Relaxed structures from a DFT study of Al substituting for Ru at the Σ7 (321)[-111] symmetric tilt grain boundary in CsCl-type RuAl

They can include metastable forms and reference structures, such as a clean host or a free molecule. Learned potentials proposed many of the starting structures, and made any amorphous part.

A slab (90 Al and 90 Ru atoms, net moment 9.3 μB), relaxed in r2SCAN with the first 24 atoms held:
180
Lattice="8.6113 -6.4441 0 6.889 6.4441 0 0 0 36.19" pbc="T T F"
Al 6.046 -1.102 15.931
Al 11.212 -1.102 15.931
Al 7.768 5.342 15.931
Ru 3.434 -1.059 16.024
Ru 8.601 -1.059 16.024
Ru 13.768 -1.059 16.024
Ru 1.659 0.991 17.229
Ru 6.826 0.991 17.229
Ru 11.992 0.991 17.229
Al 7.652 -5.491 17.29
Al 4.207 0.953 17.29
Al 9.374 0.953 17.29
Ru 6.867 -3.093 17.422
Ru 12.034 -3.093 17.422
Ru 8.589 3.351 17.422
Al 4.282 -3.061 17.555
Al 9.449 -3.061 17.555
Al 6.005 3.383 17.555
Ru 3.332 -0.911 18.633
Ru 8.499 -0.911 18.633
Ru 13.666 -0.911 18.633
Al 5.945 -0.894 18.704
Al 11.112 -0.894 18.704
Al 7.667 5.55 18.704
Al 7.634 -5.665 6.505
Al 4.188 0.779 6.505
Al 9.356 0.78 6.506
Ru 1.627 0.765 6.578
Ru 6.793 0.765 6.578
Ru 11.961 0.765 6.579
Ru 5.249 -1.436 7.226
Ru 10.416 -1.436 7.225
Ru 6.971 5.007 7.225
Al 2.679 -1.515 7.281
Al 7.846 -1.516 7.281
Al 13.013 -1.517 7.281
Ru 8.781 -3.812 7.876
Ru 5.336 2.631 7.876
Ru 10.503 2.632 7.876
Al 6.176 -3.743 7.994
Al 11.342 -3.743 7.994
Al 7.898 2.701 7.995
Ru 3.471 0.364 8.844
Ru 8.638 0.364 8.843
Ru 13.804 0.364 8.843
Al 0.886 0.328 8.906
Al 6.053 0.328 8.907
Al 11.219 0.327 8.906
Ru 6.954 -1.953 9.629
Ru 12.121 -1.953 9.628
Al 4.362 -1.945 9.615
Al 9.529 -1.945 9.615
Al 6.084 4.499 9.615
Ru 8.677 4.491 9.628
Al 7.854 -4.23 10.344
Al 4.409 2.214 10.345
Al 9.576 2.214 10.344
Ru 10.423 -4.229 10.375
Ru 6.979 2.215 10.376
Ru 12.145 2.215 10.375
Al 2.62 -0.107 11.221
Ru 5.201 -0.102 11.216
Al 7.787 -0.107 11.221
Ru 10.367 -0.102 11.215
Al 12.954 -0.107 11.22
Ru 6.923 6.342 11.215
Ru 3.469 -2.403 12.016
Al 6.039 -2.4 12.05
Ru 8.635 -2.403 12.016
Al 11.206 -2.4 12.049
Ru 5.191 4.041 12.016
Al 7.762 4.044 12.049
Al 9.554 -4.684 12.733
Al 6.109 1.76 12.733
Al 11.276 1.76 12.733
Ru 6.963 -4.68 12.75
Ru 3.518 1.764 12.75
Ru 8.685 1.764 12.75
Ru 1.739 -0.559 13.602
Al 4.334 -0.572 13.589
Ru 6.906 -0.559 13.602
Al 9.5 -0.572 13.589
Ru 12.072 -0.559 13.602
Al 14.667 -0.572 13.589
Al 7.702 -2.863 14.444
Al 4.258 3.581 14.444
Al 9.425 3.581 14.444
Ru 5.11 -2.898 14.515
Ru 10.276 -2.898 14.514
Ru 6.832 3.547 14.514
Al 2.779 1.296 15.031
Al 7.945 1.297 15.031
Al 13.112 1.296 15.031
Ru 8.772 -5.15 15.142
Ru 5.327 1.294 15.142
Ru 10.494 1.294 15.142
Ru 8.64 -4.949 19.433
Ru 5.196 1.495 19.433
Ru 10.362 1.495 19.433
Al 2.628 1.492 19.509
Al 7.794 1.492 19.509
Al 12.961 1.492 19.509
Ru 5.068 -2.69 20.148
Ru 10.235 -2.69 20.148
Ru 6.791 3.754 20.148
Al 7.638 -2.707 20.17
Al 4.193 3.737 20.17
Al 9.36 3.737 20.17
Ru 1.689 -0.379 21.029
Al 4.283 -0.359 21.029
Ru 6.855 -0.379 21.029
Al 9.45 -0.359 21.029
Ru 12.022 -0.379 21.029
Al 14.616 -0.359 21.029
Ru 6.865 -4.51 21.832
Al 9.451 -4.52 21.842
Ru 3.421 1.934 21.832
Al 6.007 1.924 21.842
Ru 8.588 1.934 21.832
Al 11.174 1.924 21.842
Ru 3.393 -2.216 22.573
Al 5.965 -2.223 22.574
Ru 8.56 -2.215 22.573
Al 11.132 -2.224 22.574
Ru 5.115 4.229 22.574
Al 7.688 4.221 22.574
Ru 8.581 -6.359 23.431
Al 2.557 0.083 23.419
Ru 5.136 0.085 23.431
Al 7.723 0.083 23.419
Ru 10.303 0.085 23.431
Al 12.89 0.083 23.419
Al 7.729 -4.051 24.211
Ru 10.308 -4.065 24.221
Al 4.285 2.393 24.211
Ru 6.863 2.379 24.221
Al 9.452 2.393 24.211
Ru 12.03 2.379 24.221
Al 4.249 -1.767 24.972
Ru 6.831 -1.765 24.973
Al 9.416 -1.767 24.972
Ru 11.998 -1.765 24.973
Al 5.972 4.677 24.972
Ru 8.553 4.679 24.973
Al 0.865 0.547 25.844
Ru 3.437 0.547 25.814
Al 6.032 0.547 25.844
Ru 8.604 0.547 25.814
Al 11.199 0.547 25.844
Ru 13.771 0.547 25.814
Al 6.013 -3.606 26.609
Ru 8.601 -3.61 26.594
Al 11.18 -3.606 26.609
Ru 5.156 2.833 26.594
Al 7.735 2.838 26.61
Ru 10.323 2.833 26.594
Al 2.518 -1.329 27.286
Al 7.685 -1.329 27.286
Al 12.852 -1.329 27.286
Ru 5.105 -1.296 27.356
Ru 10.272 -1.296 27.356
Ru 6.827 5.148 27.356
Al 7.804 -5.405 28.2
Al 4.36 1.039 28.2
Al 9.527 1.038 28.2
Ru 1.802 0.967 28.323
Ru 6.968 0.967 28.323
Ru 12.135 0.967 28.322
Al 4.338 -3.182 28.936
Al 9.504 -3.182 28.936
Al 6.06 3.262 28.936
Ru 6.904 -3.088 28.988
Ru 12.07 -3.089 28.988
Ru 8.626 3.356 28.988
Ru 3.263 -0.901 29.62
Ru 8.43 -0.901 29.62
Ru 13.597 -0.901 29.62
Al 5.823 -0.876 29.695
Al 10.989 -0.876 29.694
Al 7.545 5.568 29.695

A slab (91 Al and 89 Ru atoms, net moment 4.8 μB), relaxed in r2SCAN with the first 24 atoms held:
180
Lattice="8.6113 -6.4441 0 6.889 6.4441 0 0 0 36.19" pbc="T T F"
Al 6.046 -1.102 15.931
Al 11.212 -1.102 15.931
Al 7.768 5.342 15.931
Ru 3.434 -1.059 16.024
Ru 8.601 -1.059 16.024
Ru 13.768 -1.059 16.024
Ru 1.659 0.991 17.229
Ru 6.826 0.991 17.229
Ru 11.992 0.991 17.229
Al 7.652 -5.491 17.29
Al 4.207 0.953 17.29
Al 9.374 0.953 17.29
Ru 6.867 -3.093 17.421
Ru 12.033 -3.093 17.421
Ru 8.589 3.351 17.421
Al 4.282 -3.061 17.555
Al 9.449 -3.061 17.555
Al 6.005 3.383 17.555
Ru 3.332 -0.911 18.633
Ru 8.499 -0.911 18.633
Ru 13.665 -0.911 18.633
Al 5.945 -0.894 18.704
Al 11.111 -0.894 18.704
Al 7.667 5.55 18.704
Al 6.468 3.08 5.811
Al 7.625 -5.631 6.496
Al 4.299 0.758 6.497
Ru 6.861 0.753 6.466
Al 9.348 0.821 6.471
Ru 1.666 0.729 6.596
Ru 11.939 0.797 6.586
Ru 6.996 5.051 7.149
Al 2.679 -1.59 7.239
Ru 5.22 -1.498 7.225
Ru 10.423 -1.416 7.222
Al 7.837 -1.504 7.264
Al 13.019 -1.487 7.285
Ru 8.777 -3.8 7.868
Ru 10.529 2.598 7.915
Ru 5.238 2.663 7.946
Al 6.195 -3.747 8.019
Al 11.306 -3.731 8.013
Al 7.878 2.656 8.021
Al 6.059 0.346 8.83
Ru 3.454 0.352 8.802
Ru 8.662 0.362 8.838
Ru 13.802 0.366 8.844
Al 11.225 0.315 8.928
Al 0.882 0.353 8.924
Al 4.36 -1.941 9.617
Ru 6.951 -1.938 9.62
Al 9.529 -1.941 9.618
Ru 12.123 -1.948 9.636
Al 6.09 4.501 9.588
Ru 8.674 4.481 9.604
Al 7.846 -4.218 10.345
Ru 10.412 -4.226 10.39
Al 4.385 2.201 10.363
Ru 6.967 2.21 10.377
Al 9.566 2.212 10.358
Ru 12.139 2.215 10.392
Al 2.623 -0.11 11.203
Ru 5.204 -0.098 11.187
Al 7.787 -0.103 11.211
Ru 10.369 -0.099 11.232
Al 12.956 -0.105 11.229
Ru 6.921 6.34 11.212
Ru 3.468 -2.401 12.017
Al 6.04 -2.392 12.041
Ru 8.635 -2.4 12.016
Ru 5.194 4.043 12.011
Al 7.764 4.043 12.037
Al 11.208 -2.398 12.054
Al 9.547 -4.687 12.739
Al 6.103 1.757 12.732
Al 11.275 1.766 12.744
Ru 6.961 -4.675 12.754
Ru 3.513 1.761 12.752
Ru 8.683 1.764 12.755
Ru 1.74 -0.561 13.598
Al 4.336 -0.568 13.576
Ru 6.904 -0.558 13.599
Al 9.498 -0.573 13.594
Ru 12.074 -0.557 13.606
Al 14.668 -0.57 13.586
Al 7.703 -2.861 14.446
Al 4.259 3.581 14.441
Al 9.425 3.582 14.444
Ru 5.11 -2.891 14.511
Ru 10.278 -2.897 14.514
Ru 6.832 3.548 14.509
Al 2.776 1.295 15.032
Al 7.941 1.297 15.033
Al 13.11 1.301 15.034
Ru 8.769 -5.152 15.144
Ru 5.323 1.294 15.139
Ru 10.49 1.293 15.143
Ru 8.639 -4.948 19.433
Ru 5.194 1.497 19.433
Ru 10.36 1.497 19.433
Al 2.628 1.494 19.51
Al 7.793 1.495 19.508
Al 12.959 1.493 19.509
Ru 5.064 -2.686 20.152
Al 7.636 -2.706 20.168
Ru 10.237 -2.689 20.15
Al 4.195 3.739 20.174
Al 9.36 3.74 20.174
Ru 6.791 3.757 20.151
Ru 1.687 -0.377 21.026
Al 4.281 -0.358 21.03
Ru 6.854 -0.378 21.027
Al 9.449 -0.358 21.026
Ru 12.022 -0.378 21.03
Al 14.616 -0.358 21.031
Ru 6.864 -4.509 21.831
Al 9.45 -4.522 21.841
Ru 3.421 1.936 21.837
Al 6.006 1.926 21.84
Ru 8.585 1.935 21.831
Al 11.171 1.927 21.838
Ru 3.396 -2.214 22.579
Al 5.968 -2.219 22.575
Ru 8.562 -2.217 22.569
Al 11.138 -2.22 22.583
Ru 5.12 4.229 22.58
Al 7.696 4.227 22.585
Ru 8.583 -6.361 23.435
Al 2.552 0.076 23.416
Ru 5.135 0.088 23.432
Al 7.721 0.084 23.41
Ru 10.302 0.087 23.427
Al 12.893 0.083 23.421
Al 7.724 -4.056 24.206
Ru 10.306 -4.068 24.217
Al 4.285 2.398 24.22
Ru 6.864 2.385 24.215
Al 9.45 2.399 24.207
Ru 12.029 2.382 24.21
Al 4.251 -1.771 24.971
Ru 6.838 -1.758 24.975
Al 9.419 -1.767 24.957
Ru 12.011 -1.757 24.988
Al 5.979 4.681 24.992
Ru 8.565 4.684 24.994
Ru 3.429 0.537 25.805
Ru 8.595 0.546 25.796
Ru 13.763 0.533 25.824
Al 6.023 0.563 25.837
Al 11.194 0.553 25.828
Al 0.854 0.543 25.855
Al 6.005 -3.608 26.585
Ru 8.588 -3.607 26.57
Al 11.175 -3.606 26.595
Al 7.72 2.837 26.603
Ru 10.306 2.837 26.585
Ru 5.142 2.854 26.605
Ru 5.136 -1.305 27.327
Al 7.711 -1.324 27.326
Ru 10.289 -1.305 27.312
Al 2.556 -1.312 27.358
Al 12.862 -1.301 27.377
Ru 6.83 5.147 27.419
Al 7.774 -5.415 28.173
Al 4.344 0.997 28.178
Al 9.493 0.994 28.179
Ru 1.753 1.025 28.299
Ru 6.943 0.977 28.285
Ru 12.061 1.009 28.269
Al 4.3 -3.139 28.936
Al 9.444 -3.135 28.913
Al 6.031 3.246 28.923
Ru 6.873 -3.141 28.957
Ru 12.022 -3.137 28.956
Ru 8.6 3.287 28.97
Al 11.07 -0.893 29.608
Al 7.839 5.539 29.621
Ru 3.434 -0.87 29.685
Al 5.945 -0.897 29.657
Ru 8.517 -0.891 29.662

A slab (91 Al and 89 Ru atoms, net moment 6.8 μB), relaxed in r2SCAN with the first 24 atoms held:
180
Lattice="8.6113 -6.4441 0 6.889 6.4441 0 0 0 36.19" pbc="T T F"
Al 6.046 -1.102 15.931
Al 11.212 -1.102 15.931
Al 7.768 5.342 15.931
Ru 3.434 -1.059 16.024
Ru 8.601 -1.059 16.024
Ru 13.768 -1.059 16.024
Ru 1.659 0.991 17.229
Ru 6.826 0.991 17.229
Ru 11.992 0.991 17.229
Al 7.652 -5.491 17.29
Al 4.207 0.953 17.29
Al 9.374 0.953 17.29
Ru 6.867 -3.093 17.421
Ru 12.033 -3.093 17.421
Ru 8.589 3.351 17.421
Al 4.282 -3.061 17.555
Al 9.449 -3.061 17.555
Al 6.005 3.383 17.555
Ru 3.332 -0.911 18.633
Ru 8.499 -0.911 18.633
Ru 13.665 -0.911 18.633
Al 5.945 -0.894 18.704
Al 11.111 -0.894 18.704
Al 7.667 5.55 18.704
Al 7.632 -5.664 6.506
Al 4.188 0.78 6.506
Al 9.354 0.78 6.506
Ru 1.625 0.766 6.578
Ru 6.792 0.766 6.578
Ru 11.959 0.766 6.578
Ru 5.246 -1.436 7.225
Ru 10.412 -1.436 7.225
Ru 6.968 5.008 7.225
Al 2.677 -1.515 7.281
Al 7.843 -1.515 7.281
Al 13.01 -1.515 7.281
Ru 8.779 -3.811 7.876
Ru 5.334 2.633 7.876
Ru 10.501 2.633 7.876
Al 6.173 -3.742 7.994
Al 11.34 -3.742 7.994
Al 7.896 2.702 7.994
Ru 3.469 0.365 8.844
Ru 8.636 0.365 8.844
Ru 13.802 0.365 8.844
Al 0.884 0.329 8.905
Al 6.051 0.329 8.906
Al 11.217 0.329 8.906
Ru 6.952 -1.952 9.628
Ru 12.119 -1.952 9.628
Al 4.36 -1.944 9.615
Al 9.527 -1.944 9.615
Al 6.082 4.5 9.615
Ru 8.674 4.492 9.628
Al 7.852 -4.229 10.344
Al 4.407 2.215 10.344
Al 9.574 2.215 10.345
Ru 10.421 -4.229 10.375
Ru 6.977 2.215 10.375
Ru 12.143 2.216 10.375
Al 2.619 -0.107 11.221
Ru 5.199 -0.102 11.215
Al 7.785 -0.107 11.221
Ru 10.366 -0.102 11.215
Al 12.952 -0.107 11.221
Ru 6.922 6.342 11.215
Ru 3.467 -2.402 12.017
Al 6.038 -2.4 12.05
Ru 8.634 -2.402 12.016
Al 11.204 -2.399 12.049
Ru 5.189 4.042 12.016
Al 7.76 4.045 12.05
Al 9.553 -4.683 12.733
Al 6.108 1.761 12.733
Al 11.275 1.761 12.733
Ru 6.962 -4.68 12.75
Ru 3.517 1.764 12.75
Ru 8.684 1.764 12.751
Ru 1.738 -0.559 13.602
Al 4.333 -0.572 13.589
Ru 6.905 -0.559 13.602
Al 9.499 -0.572 13.589
Ru 12.071 -0.559 13.602
Al 14.666 -0.572 13.589
Al 7.701 -2.863 14.445
Al 4.257 3.581 14.444
Al 9.424 3.581 14.445
Ru 5.109 -2.897 14.515
Ru 10.276 -2.897 14.515
Ru 6.831 3.547 14.515
Al 2.778 1.297 15.032
Al 7.944 1.296 15.032
Al 13.111 1.296 15.032
Ru 8.771 -5.151 15.141
Ru 5.325 1.293 15.141
Ru 10.493 1.293 15.141
Ru 8.639 -4.949 19.434
Ru 5.196 1.495 19.434
Ru 10.361 1.496 19.435
Al 2.629 1.492 19.511
Al 7.794 1.493 19.507
Al 12.96 1.492 19.509
Ru 10.234 -2.691 20.145
Ru 6.79 3.755 20.147
Ru 5.063 -2.688 20.151
Al 7.636 -2.707 20.168
Al 4.193 3.737 20.17
Al 9.36 3.739 20.174
Ru 1.688 -0.378 21.026
Al 4.281 -0.359 21.03
Ru 6.854 -0.379 21.028
Al 9.45 -0.359 21.03
Ru 12.023 -0.377 21.03
Al 14.618 -0.359 21.03
Ru 6.866 -4.509 21.832
Al 9.453 -4.523 21.844
Ru 3.424 1.933 21.836
Al 6.01 1.927 21.841
Ru 8.587 1.933 21.829
Al 11.172 1.926 21.844
Ru 3.394 -2.214 22.58
Al 5.963 -2.223 22.572
Ru 8.557 -2.218 22.573
Al 11.126 -2.228 22.559
Ru 5.115 4.228 22.573
Al 7.69 4.223 22.577
Ru 8.588 -6.363 23.432
Al 2.556 0.079 23.42
Ru 5.139 0.088 23.43
Al 7.726 0.086 23.414
Ru 10.307 0.084 23.432
Al 12.9 0.089 23.424
Al 7.728 -4.061 24.213
Ru 10.312 -4.066 24.225
Al 4.293 2.39 24.223
Ru 6.868 2.384 24.219
Al 9.451 2.394 24.205
Ru 12.029 2.384 24.222
Ru 11.988 -1.768 24.943
Al 4.249 -1.763 24.974
Ru 6.83 -1.765 24.967
Al 9.411 -1.765 24.97
Al 5.971 4.68 24.977
Ru 8.557 4.679 24.983
Ru 3.432 0.542 25.813
Ru 13.772 0.539 25.833
Al 6.026 0.555 25.841
Ru 8.599 0.552 25.803
Al 11.203 0.552 25.845
Al 0.863 0.543 25.853
Al 6.014 -3.611 26.613
Ru 8.602 -3.609 26.582
Al 11.192 -3.599 26.616
Ru 5.167 2.846 26.612
Al 7.735 2.841 26.617
Ru 10.319 2.838 26.586
Al 12.806 -1.344 27.222
Al 2.527 -1.322 27.323
Ru 5.117 -1.3 27.344
Al 7.69 -1.336 27.283
Ru 10.272 -1.294 27.347
Ru 6.802 5.155 27.412
Al 7.811 -5.376 28.189
Al 4.356 1.037 28.202
Al 9.53 1.027 28.185
Ru 1.791 1.003 28.304
Ru 6.969 0.956 28.31
Ru 12.144 0.945 28.364
Al 4.332 -3.174 28.936
Al 9.491 -3.166 28.934
Ru 6.897 -3.099 28.991
Ru 12.089 -3.043 29.018
Al 6.069 3.212 28.957
Ru 8.632 3.318 28.985
Ru 3.341 -0.885 29.645
Ru 8.415 -0.891 29.612
Al 5.84 -0.88 29.69
Al 10.907 -0.879 29.694
Al 13.499 -0.888 29.681
Al 7.717 5.554 29.664

A slab (91 Al and 89 Ru atoms, net moment 7.8 μB), relaxed in r2SCAN with the first 24 atoms held:
180
Lattice="8.6113 -6.4441 0 6.889 6.4441 0 0 0 36.19" pbc="T T F"
Al 6.046 -1.102 15.931
Al 11.212 -1.102 15.931
Al 7.768 5.342 15.931
Ru 3.434 -1.059 16.024
Ru 8.601 -1.059 16.024
Ru 13.768 -1.059 16.024
Ru 1.659 0.991 17.229
Ru 6.826 0.991 17.229
Ru 11.992 0.991 17.229
Al 7.652 -5.491 17.29
Al 4.207 0.953 17.29
Al 9.374 0.953 17.29
Ru 6.867 -3.093 17.421
Ru 12.033 -3.093 17.421
Ru 8.589 3.351 17.421
Al 4.282 -3.061 17.555
Al 9.449 -3.061 17.555
Al 6.005 3.383 17.555
Ru 3.332 -0.911 18.633
Ru 8.499 -0.911 18.633
Ru 13.665 -0.911 18.633
Al 5.945 -0.894 18.704
Al 11.111 -0.894 18.704
Al 7.667 5.55 18.704
Al 7.629 -5.662 6.506
Al 4.184 0.782 6.506
Al 9.351 0.782 6.506
Ru 1.622 0.767 6.578
Ru 6.789 0.767 6.578
Ru 11.956 0.767 6.578
Ru 5.244 -1.434 7.225
Ru 10.411 -1.434 7.225
Ru 6.966 5.01 7.225
Al 2.675 -1.514 7.281
Al 7.842 -1.514 7.281
Al 13.009 -1.514 7.281
Ru 8.777 -3.81 7.876
Ru 5.332 2.634 7.876
Ru 10.499 2.634 7.876
Al 6.172 -3.741 7.994
Al 11.338 -3.741 7.994
Al 7.894 2.703 7.994
Ru 3.467 0.366 8.843
Ru 8.634 0.366 8.843
Ru 13.8 0.366 8.843
Al 0.882 0.33 8.906
Al 6.049 0.33 8.906
Al 11.215 0.33 8.906
Ru 6.951 -1.951 9.628
Ru 12.117 -1.951 9.628
Al 4.358 -1.943 9.614
Al 9.525 -1.943 9.615
Al 6.081 4.501 9.614
Ru 8.673 4.493 9.628
Al 7.85 -4.228 10.344
Al 4.406 2.216 10.344
Al 9.572 2.216 10.344
Ru 10.419 -4.227 10.375
Ru 6.975 2.217 10.375
Ru 12.142 2.217 10.375
Al 2.617 -0.106 11.22
Ru 5.198 -0.101 11.215
Al 7.784 -0.106 11.22
Ru 10.364 -0.101 11.215
Al 12.951 -0.106 11.221
Ru 6.92 6.343 11.215
Ru 3.465 -2.401 12.016
Al 6.036 -2.399 12.049
Ru 8.632 -2.401 12.016
Al 11.203 -2.398 12.049
Ru 5.188 4.043 12.016
Al 7.759 4.045 12.049
Al 9.551 -4.682 12.733
Al 6.107 1.762 12.733
Al 11.274 1.762 12.733
Ru 6.96 -4.679 12.751
Ru 3.516 1.765 12.75
Ru 8.683 1.765 12.75
Ru 1.737 -0.558 13.602
Al 4.332 -0.571 13.589
Ru 6.904 -0.558 13.602
Al 9.498 -0.571 13.589
Ru 12.071 -0.558 13.602
Al 14.665 -0.572 13.589
Al 7.701 -2.863 14.445
Al 4.257 3.582 14.444
Al 9.423 3.582 14.444
Ru 5.109 -2.896 14.514
Ru 10.275 -2.896 14.514
Ru 6.831 3.547 14.515
Al 2.777 1.298 15.032
Al 7.943 1.297 15.032
Al 13.11 1.297 15.032
Ru 8.77 -5.151 15.141
Ru 5.325 1.293 15.141
Ru 10.491 1.294 15.141
Ru 8.637 -4.949 19.431
Ru 5.194 1.496 19.433
Ru 10.358 1.497 19.435
Al 2.627 1.495 19.51
Al 7.792 1.492 19.509
Al 12.959 1.494 19.509
Ru 10.236 -2.686 20.15
Ru 6.79 3.755 20.149
Ru 5.067 -2.687 20.152
Al 7.638 -2.708 20.172
Al 4.194 3.738 20.174
Al 9.359 3.738 20.17
Ru 1.688 -0.379 21.028
Al 4.283 -0.355 21.029
Ru 6.855 -0.381 21.027
Al 9.449 -0.355 21.03
Ru 12.021 -0.378 21.026
Al 14.616 -0.36 21.032
Ru 6.862 -4.511 21.834
Al 9.446 -4.522 21.828
Ru 3.42 1.936 21.836
Al 6.007 1.923 21.842
Ru 8.584 1.936 21.831
Al 11.168 1.921 21.84
Ru 3.4 -2.216 22.571
Al 5.972 -2.22 22.58
Ru 8.567 -2.213 22.574
Al 11.143 -2.216 22.585
Ru 5.125 4.223 22.577
Al 7.694 4.223 22.58
Ru 8.582 -6.358 23.437
Al 2.559 0.075 23.416
Ru 5.139 0.089 23.431
Al 7.724 0.083 23.414
Ru 10.299 0.083 23.435
Al 12.884 0.072 23.415
Ru 10.299 -4.073 24.192
Al 7.729 -4.037 24.207
Al 4.289 2.397 24.224
Ru 6.866 2.379 24.22
Al 9.447 2.392 24.205
Ru 12.027 2.377 24.213
Al 4.254 -1.762 24.964
Ru 6.843 -1.756 24.979
Al 9.427 -1.775 24.995
Ru 12.007 -1.767 24.994
Al 5.975 4.673 24.982
Ru 8.559 4.68 24.98
Ru 8.592 0.545 25.807
Al 11.19 0.542 25.845
Ru 3.437 0.551 25.809
Al 6.026 0.56 25.844
Ru 13.781 0.558 25.791
Al 0.877 0.55 25.86
Al 11.138 -3.62 26.52
Al 6.011 -3.611 26.588
Ru 8.592 -3.631 26.607
Al 7.732 2.834 26.615
Ru 10.313 2.845 26.573
Ru 5.118 2.85 26.67
Al 7.712 -1.351 27.311
Al 2.542 -1.301 27.31
Ru 5.137 -1.321 27.333
Al 12.895 -1.246 27.274
Ru 10.322 -1.34 27.422
Ru 6.854 5.146 27.355
Al 7.769 -5.461 28.234
Al 4.391 0.926 28.151
Al 9.535 1.047 28.168
Ru 6.976 0.949 28.322
Ru 12.114 1.015 28.288
Ru 1.84 1.081 28.387
Al 4.302 -3.152 28.918
Ru 6.83 -3.125 28.986
Al 9.324 -3.134 28.953
Al 6.146 3.244 28.97
Ru 8.645 3.364 28.988
Al 12.022 -3.15 29.083
Ru 13.533 -1.086 29.644
Ru 3.277 -0.885 29.646
Ru 8.435 -0.806 29.639
Al 5.828 -0.898 29.704
Al 7.547 5.593 29.688
Al 10.991 -0.695 29.765
